Relaxed structures: Zn0.0625Cd0.9375S/In0.9375Ga0.0625P on InP(110)

Each layer is strained to the substrate's lattice, and an alloy is one quasirandom cell.

A superlattice of the two layers (Cd30Ga2In30P32S32Zn2), relaxed in r2SCAN:
128
Lattice="8.3226 0 0 0 11.77 0 0 0 32.8496" pbc="T T T"
S 6.359 10.26 0.848
Cd 4.186 5.924 0.918
Cd 8.296 5.919 0.901
Cd 4.176 11.701 0.916
Zn 8.303 11.724 0.927
S 2.079 4.416 0.993
S 6.241 4.37 1.019
S 1.955 10.346 1.006
S 8.308 1.257 2.915
Cd 6.255 8.746 2.942
S 4.153 1.36 3.028
Cd 2.045 2.786 2.975
Cd 6.259 2.777 3.017
Cd 2.057 8.745 3.013
S 4.156 7.307 3.061
S 8.317 7.272 3.058
S 6.239 10.207 5.026
S 2.068 4.27 5.054
S 6.243 4.279 5.073
Cd 4.154 5.76 5.09
Cd 8.32 5.752 5.087
S 2.075 10.216 5.077
Cd 4.159 11.656 5.086
Cd 8.316 11.666 5.079
S 4.159 1.369 7.137
Cd 2.05 2.787 7.129
Cd 6.266 2.788 7.139
S 4.159 7.3 7.133
S 8.318 7.262 7.13
Cd 2.057 8.748 7.147
Cd 6.259 8.756 7.115
S 8.318 1.268 7.234
S 6.36 10.31 9.147
S 2.08 4.315 9.159
S 6.239 4.317 9.165
Cd 4.159 5.781 9.173
Cd 8.32 5.771 9.185
S 1.953 10.319 9.158
Cd 4.159 11.636 9.183
Zn 8.315 11.657 9.152
S 8.32 1.258 11.074
S 4.16 1.354 11.241
Cd 2.053 2.774 11.181
Cd 6.267 2.773 11.18
S 4.161 7.316 11.202
S 8.321 7.272 11.231
Cd 2.057 8.759 11.173
Cd 6.263 8.763 11.178
S 2.078 4.293 13.225
S 6.245 4.294 13.218
Cd 4.162 5.764 13.229
Cd 8.321 11.648 13.225
Cd 0 5.757 13.272
S 2.08 10.198 13.259
S 6.244 10.191 13.278
Cd 4.164 11.64 13.3
S 0.001 1.401 15.292
S 4.164 1.412 15.337
S 0 7.279 15.329
S 4.165 7.27 15.31
Cd 2.078 2.929 15.386
Cd 6.248 2.928 15.374
Cd 2.085 8.794 15.385
Cd 6.241 8.803 15.423
In 0.004 0.025 17.44
P 2.082 4.457 17.39
P 6.245 4.466 17.368
In 4.162 5.891 17.447
P 2.084 10.365 17.358
P 6.243 10.365 17.41
In 4.16 0.026 17.463
In 0.004 5.892 17.457
P 0.003 7.466 19.444
P 4.163 7.465 19.44
In 2.082 8.935 19.444
P 4.167 1.567 19.481
P 8.322 1.563 19.47
In 2.082 3.05 19.503
In 6.245 3.043 19.46
In 6.245 8.932 19.504
In 4.183 0.062 21.545
In 8.306 0.064 21.545
P 6.245 4.524 21.528
In 4.185 6.023 21.541
In 8.303 6.022 21.541
P 2.083 10.396 21.522
P 2.083 4.566 21.561
P 6.244 10.314 21.659
P 0.004 1.574 23.592
P 4.163 1.578 23.582
In 2.082 3.045 23.598
In 6.245 3.038 23.588
P 4.268 7.558 23.588
P 8.22 7.559 23.583
In 2.082 8.925 23.589
Ga 6.244 8.934 23.61
In 4.183 0.07 25.624
In 8.306 0.072 25.647
P 2.083 4.551 25.645
In 4.183 6.009 25.624
In 8.307 6.009 25.613
P 6.244 10.319 25.563
P 6.246 4.519 25.65
P 2.084 10.403 25.653
P 4.174 1.559 27.692
P 8.317 1.559 27.727
In 6.244 3.043 27.719
In 2.086 3.051 27.72
P 4.164 7.445 27.716
P 0.004 7.456 27.694
In 2.087 8.915 27.71
In 6.242 8.911 27.707
In 4.185 0.081 29.768
In 8.306 0.081 29.813
P 2.08 4.543 29.811
P 6.249 4.511 29.804
In 4.184 6.018 29.825
In 8.307 6.011 29.779
P 6.246 10.331 29.843
P 2.084 10.418 29.758
Ga 6.267 8.894 31.743
P 4.16 1.537 31.83
In 2.056 2.933 31.781
In 6.266 2.923 31.788
P 8.221 7.535 31.81
P 4.271 7.576 31.849
In 2.066 8.886 31.769
P 0.001 1.449 31.953
